Relaxed surfaces of PtO (P42/mmc)

Miller indices refer to the conventional cell with roughly a = 3.2 Å, c = 5.4 Å. A slab's termination, or an adsorbate's site, needn't be the most stable one. Unless it was free, the lattice is the bulk crystal's, which may come from another functional.

A (110) slab (16 O and 16 Pt atoms), relaxed in r2SCAN:
32
Lattice="5.2759 0 0 0 8.8384 0 0 0 23.0584" pbc="T T F"
O 1.319 0 7.527
O 3.957 4.419 7.527
Pt 2.829 0.714 8.459
Pt 0.191 3.705 8.459
Pt 2.447 5.133 8.459
Pt 5.085 8.124 8.459
O 3.968 2.161 9.366
O 1.33 2.258 9.366
O 1.308 6.58 9.366
O 3.946 6.678 9.366
Pt 0.021 1.181 10.47
Pt 2.659 3.238 10.47
Pt 5.255 5.6 10.47
Pt 2.617 7.657 10.47
O 1.319 0 11.54
O 3.957 0 11.519
O 1.319 4.419 11.519
O 3.957 4.419 11.54
Pt 2.659 1.181 12.589
Pt 0.021 3.238 12.589
Pt 2.617 5.6 12.589
Pt 5.255 7.657 12.589
O 1.33 2.161 13.692
O 3.968 2.258 13.692
O 3.946 6.58 13.692
O 1.308 6.678 13.692
Pt 0.191 0.714 14.6
Pt 2.829 3.705 14.6
Pt 5.085 5.133 14.6
Pt 2.447 8.124 14.6
O 3.957 0 15.532
O 1.319 4.419 15.532

A (110) slab with H added as an adsorbate (1 H, 16 O and 16 Pt atoms), relaxed in r2SCAN with the first 18 atoms held:
33
Lattice="5.2759 0 0 0 8.8384 0 0 0 23.0584" pbc="T T F"
O 1.319 0 6.277
O 3.957 4.419 6.277
Pt 2.829 0.714 7.209
Pt 0.191 3.705 7.209
Pt 2.447 5.133 7.209
Pt 5.085 8.124 7.209
O 3.968 2.161 8.116
O 1.33 2.258 8.116
O 1.308 6.58 8.116
O 3.946 6.678 8.116
Pt 0.021 1.181 9.22
Pt 2.659 3.238 9.22
Pt 5.255 5.6 9.22
Pt 2.617 7.657 9.22
O 1.319 0 10.29
O 3.957 0 10.269
O 1.319 4.419 10.269
O 3.957 4.419 10.29
Pt 2.676 1.161 11.346
Pt 0.027 3.237 11.337
Pt 2.612 5.601 11.336
Pt 5.238 7.675 11.345
O 1.353 2.154 12.419
O 1.286 6.684 12.424
O 3.991 2.24 12.467
O 3.926 6.596 12.459
Pt 5.085 5.146 13.35
Pt 0.255 0.804 13.383
Pt 2.843 3.699 13.358
Pt 2.408 8.038 13.378
O 1.314 4.4 14.281
O 4.004 8.757 14.434
H 3.789 0.523 15.153

A (110) slab with H added as an adsorbate (1 H, 16 O and 16 Pt atoms), relaxed in r2SCAN with the first 18 atoms held:
33
Lattice="5.2759 0 0 0 8.8384 0 0 0 23.0584" pbc="T T F"
O 1.319 0 6.277
O 3.957 4.419 6.277
Pt 2.829 0.714 7.209
Pt 0.191 3.705 7.209
Pt 2.447 5.133 7.209
Pt 5.085 8.124 7.209
O 3.968 2.161 8.116
O 1.33 2.258 8.116
O 1.308 6.58 8.116
O 3.946 6.678 8.116
Pt 0.021 1.181 9.22
Pt 2.659 3.238 9.22
Pt 5.255 5.6 9.22
Pt 2.617 7.657 9.22
O 1.319 0 10.29
O 3.957 0 10.269
O 1.319 4.419 10.269
O 3.957 4.419 10.29
Pt 2.679 1.166 11.344
Pt 0.028 3.239 11.338
Pt 2.61 5.599 11.338
Pt 5.235 7.672 11.344
O 1.358 2.158 12.425
O 1.28 6.68 12.425
O 3.992 2.246 12.462
O 3.922 6.593 12.462
Pt 0.26 0.807 13.384
Pt 2.837 3.696 13.354
Pt 5.076 5.142 13.354
Pt 2.378 8.031 13.384
O 1.319 4.419 14.283
O 3.957 0 14.37
H 3.957 0 15.33

A (110) slab with CO added as an adsorbate (1 C, 17 O and 16 Pt atoms), relaxed in r2SCAN with the first 18 atoms held:
34
Lattice="5.2759 0 0 0 8.8384 0 0 0 23.0584" pbc="T T F"
O 1.319 0 6.277
O 3.957 4.419 6.277
Pt 2.829 0.714 7.209
Pt 0.191 3.705 7.209
Pt 2.447 5.133 7.209
Pt 5.085 8.124 7.209
O 3.968 2.161 8.116
O 1.33 2.258 8.116
O 1.308 6.58 8.116
O 3.946 6.678 8.116
Pt 0.021 1.181 9.22
Pt 2.659 3.238 9.22
Pt 5.255 5.6 9.22
Pt 2.617 7.657 9.22
O 1.319 0 10.29
O 3.957 0 10.269
O 1.319 4.419 10.269
O 3.957 4.419 10.29
Pt 2.639 1.151 11.347
Pt 0.013 3.246 11.331
Pt 2.633 5.602 11.323
Pt 0.015 7.681 11.357
O 1.309 2.183 12.448
O 3.96 2.233 12.403
O 3.976 6.57 12.424
O 1.372 6.705 12.42
Pt 2.766 3.653 13.303
Pt 5.049 5.078 13.374
Pt 0.091 0.836 13.522
Pt 2.637 7.978 13.52
O 1.337 4.508 14.262
O 4.081 8.689 14.547
C 1.447 0.092 14.719
O 1.496 0.234 15.881

A (110) slab with CO added as an adsorbate (1 C, 17 O and 16 Pt atoms), relaxed in r2SCAN with the first 18 atoms held:
34
Lattice="5.2759 0 0 0 8.8384 0 0 0 23.0584" pbc="T T F"
O 1.319 0 6.277
O 3.957 4.419 6.277
Pt 2.829 0.714 7.209
Pt 0.191 3.705 7.209
Pt 2.447 5.133 7.209
Pt 5.085 8.124 7.209
O 3.968 2.161 8.116
O 1.33 2.258 8.116
O 1.308 6.58 8.116
O 3.946 6.678 8.116
Pt 0.021 1.181 9.22
Pt 2.659 3.238 9.22
Pt 5.255 5.6 9.22
Pt 2.617 7.657 9.22
O 1.319 0 10.29
O 3.957 0 10.269
O 1.319 4.419 10.269
O 3.957 4.419 10.29
Pt 5.263 3.217 11.308
Pt 2.612 5.585 11.321
Pt 5.266 7.625 11.296
Pt 2.635 1.135 11.404
O 3.953 6.558 12.339
O 1.215 2.083 12.39
O 3.907 2.303 12.44
O 1.267 6.557 12.378
Pt 5.158 5.197 13.233
Pt 0.152 0.612 13.306
Pt 2.859 3.807 13.361
Pt 2.486 8.624 13.918
O 1.308 4.38 14.247
O 4.404 8.27 14.366
C 1.886 8.225 15.591
O 1.502 7.998 16.638

A (110) slab (16 O and 16 Pt atoms), relaxed in r2SCAN with the first 18 atoms held:
32
Lattice="5.2759 0 0 0 8.8384 0 0 0 23.0584" pbc="T T F"
O 1.319 0 6.277
O 3.957 4.419 6.277
Pt 2.829 0.714 7.209
Pt 0.191 3.705 7.209
Pt 2.447 5.133 7.209
Pt 5.085 8.124 7.209
O 3.968 2.161 8.116
O 1.33 2.258 8.116
O 1.308 6.58 8.116
O 3.946 6.678 8.116
Pt 0.021 1.181 9.22
Pt 2.659 3.238 9.22
Pt 5.255 5.6 9.22
Pt 2.617 7.657 9.22
O 1.319 0 10.29
O 3.957 0 10.269
O 1.319 4.419 10.269
O 3.957 4.419 10.29
Pt 2.645 1.178 11.344
Pt 0.008 3.231 11.325
Pt 2.63 5.596 11.344
Pt 5.268 7.65 11.325
O 1.278 2.117 12.394
O 3.998 6.536 12.393
O 3.947 2.27 12.466
O 1.328 6.688 12.465
Pt 0.1 0.741 13.303
Pt 5.174 5.161 13.305
Pt 2.904 3.783 13.419
Pt 2.371 8.201 13.416
O 1.311 4.285 14.28
O 3.964 8.703 14.278

A (110) slab with H added as an adsorbate (1 H, 16 O and 16 Pt atoms), relaxed in r2SCAN with the first 18 atoms held:
33
Lattice="5.2759 0 0 0 8.8384 0 0 0 23.0584" pbc="T T F"
O 1.319 0 6.277
O 3.957 4.419 6.277
Pt 2.829 0.714 7.209
Pt 0.191 3.705 7.209
Pt 2.447 5.133 7.209
Pt 5.085 8.124 7.209
O 3.968 2.161 8.116
O 1.33 2.258 8.116
O 1.308 6.58 8.116
O 3.946 6.678 8.116
Pt 0.021 1.181 9.22
Pt 2.659 3.238 9.22
Pt 5.255 5.6 9.22
Pt 2.617 7.657 9.22
O 1.319 0 10.29
O 3.957 0 10.269
O 1.319 4.419 10.269
O 3.957 4.419 10.29
Pt 0.02 3.231 11.335
Pt 2.613 5.596 11.337
Pt 5.238 7.676 11.337
Pt 2.67 1.163 11.35
O 1.328 2.125 12.405
O 3.93 6.6 12.444
O 1.28 6.675 12.426
O 3.978 2.252 12.48
Pt 5.129 5.178 13.326
Pt 0.222 0.8 13.372
Pt 2.889 3.752 13.4
Pt 2.387 8.041 13.385
O 1.3 4.312 14.269
O 3.96 8.782 14.445
H 3.732 0.575 15.136

A (110) slab with H added as an adsorbate (1 H, 16 O and 16 Pt atoms), relaxed in r2SCAN with the first 18 atoms held:
33
Lattice="5.2759 0 0 0 8.8384 0 0 0 23.0584" pbc="T T F"
O 1.319 0 6.277
O 3.957 4.419 6.277
Pt 2.829 0.714 7.209
Pt 0.191 3.705 7.209
Pt 2.447 5.133 7.209
Pt 5.085 8.124 7.209
O 3.968 2.161 8.116
O 1.33 2.258 8.116
O 1.308 6.58 8.116
O 3.946 6.678 8.116
Pt 0.021 1.181 9.22
Pt 2.659 3.238 9.22
Pt 5.255 5.6 9.22
Pt 2.617 7.657 9.22
O 1.319 0 10.29
O 3.957 0 10.269
O 1.319 4.419 10.269
O 3.957 4.419 10.29
Pt 2.67 1.173 11.341
Pt 0.025 3.261 11.349
Pt 2.613 5.58 11.35
Pt 5.245 7.661 11.337
O 3.995 2.228 12.443
O 3.923 6.604 12.435
O 1.375 2.219 12.458
O 1.264 6.621 12.465
Pt 0.189 0.747 13.349
Pt 2.774 3.585 13.413
Pt 5.142 5.252 13.404
Pt 2.427 8.112 13.363
H 3.944 4.436 14.327
O 3.96 8.823 14.258
O 1.311 4.406 14.369

A (110) slab (16 O and 16 Pt atoms), relaxed in HSE06+D4 with the first 18 atoms held:
32
Lattice="5.2759 0 0 0 8.8384 0 0 0 23.0584" pbc="T T F"
O 1.319 0 6.277
O 3.957 4.419 6.277
Pt 2.829 0.714 7.209
Pt 0.191 3.705 7.209
Pt 2.447 5.133 7.209
Pt 5.085 8.124 7.209
O 3.968 2.161 8.116
O 1.33 2.258 8.116
O 1.308 6.58 8.116
O 3.946 6.678 8.116
Pt 0.021 1.181 9.22
Pt 2.659 3.238 9.22
Pt 5.255 5.6 9.22
Pt 2.617 7.657 9.22
O 1.319 0 10.29
O 3.957 0 10.269
O 1.319 4.419 10.269
O 3.957 4.419 10.29
Pt 2.639 1.175 11.295
Pt 0.006 3.223 11.266
Pt 2.636 5.594 11.296
Pt 5.27 7.642 11.265
O 1.258 2.095 12.289
O 4.018 6.513 12.288
O 3.942 2.277 12.367
O 1.333 6.695 12.366
Pt 0.077 0.739 13.181
Pt 5.198 5.158 13.183
Pt 2.922 3.795 13.325
Pt 2.353 8.214 13.322
O 1.326 4.261 14.164
O 3.949 8.679 14.161

A (110) slab with CO added as an adsorbate (1 C, 17 O and 16 Pt atoms), relaxed in HSE06+D4 with the first 18 atoms held:
34
Lattice="5.2759 0 0 0 8.8384 0 0 0 23.0584" pbc="T T F"
O 1.319 0 6.277
O 3.957 4.419 6.277
Pt 2.829 0.714 7.209
Pt 0.191 3.705 7.209
Pt 2.447 5.133 7.209
Pt 5.085 8.124 7.209
O 3.968 2.161 8.116
O 1.33 2.258 8.116
O 1.308 6.58 8.116
O 3.946 6.678 8.116
Pt 0.021 1.181 9.22
Pt 2.659 3.238 9.22
Pt 5.255 5.6 9.22
Pt 2.617 7.657 9.22
O 1.319 0 10.29
O 3.957 0 10.269
O 1.319 4.419 10.269
O 3.957 4.419 10.29
Pt 0.001 3.238 11.228
Pt 2.645 1.176 11.276
Pt 2.617 5.565 11.336
Pt 5.247 7.659 11.296
O 1.269 2.137 12.226
O 3.955 2.292 12.314
O 3.925 6.598 12.344
O 1.272 6.592 12.36
Pt 5.145 5.19 13.177
Pt 0.191 0.883 13.267
Pt 2.859 3.746 13.309
Pt 2.235 8.284 13.385
O 1.268 4.273 14.135
C 3.244 0.673 14.466
O 4.336 8.807 14.673
O 3.025 1.814 14.837
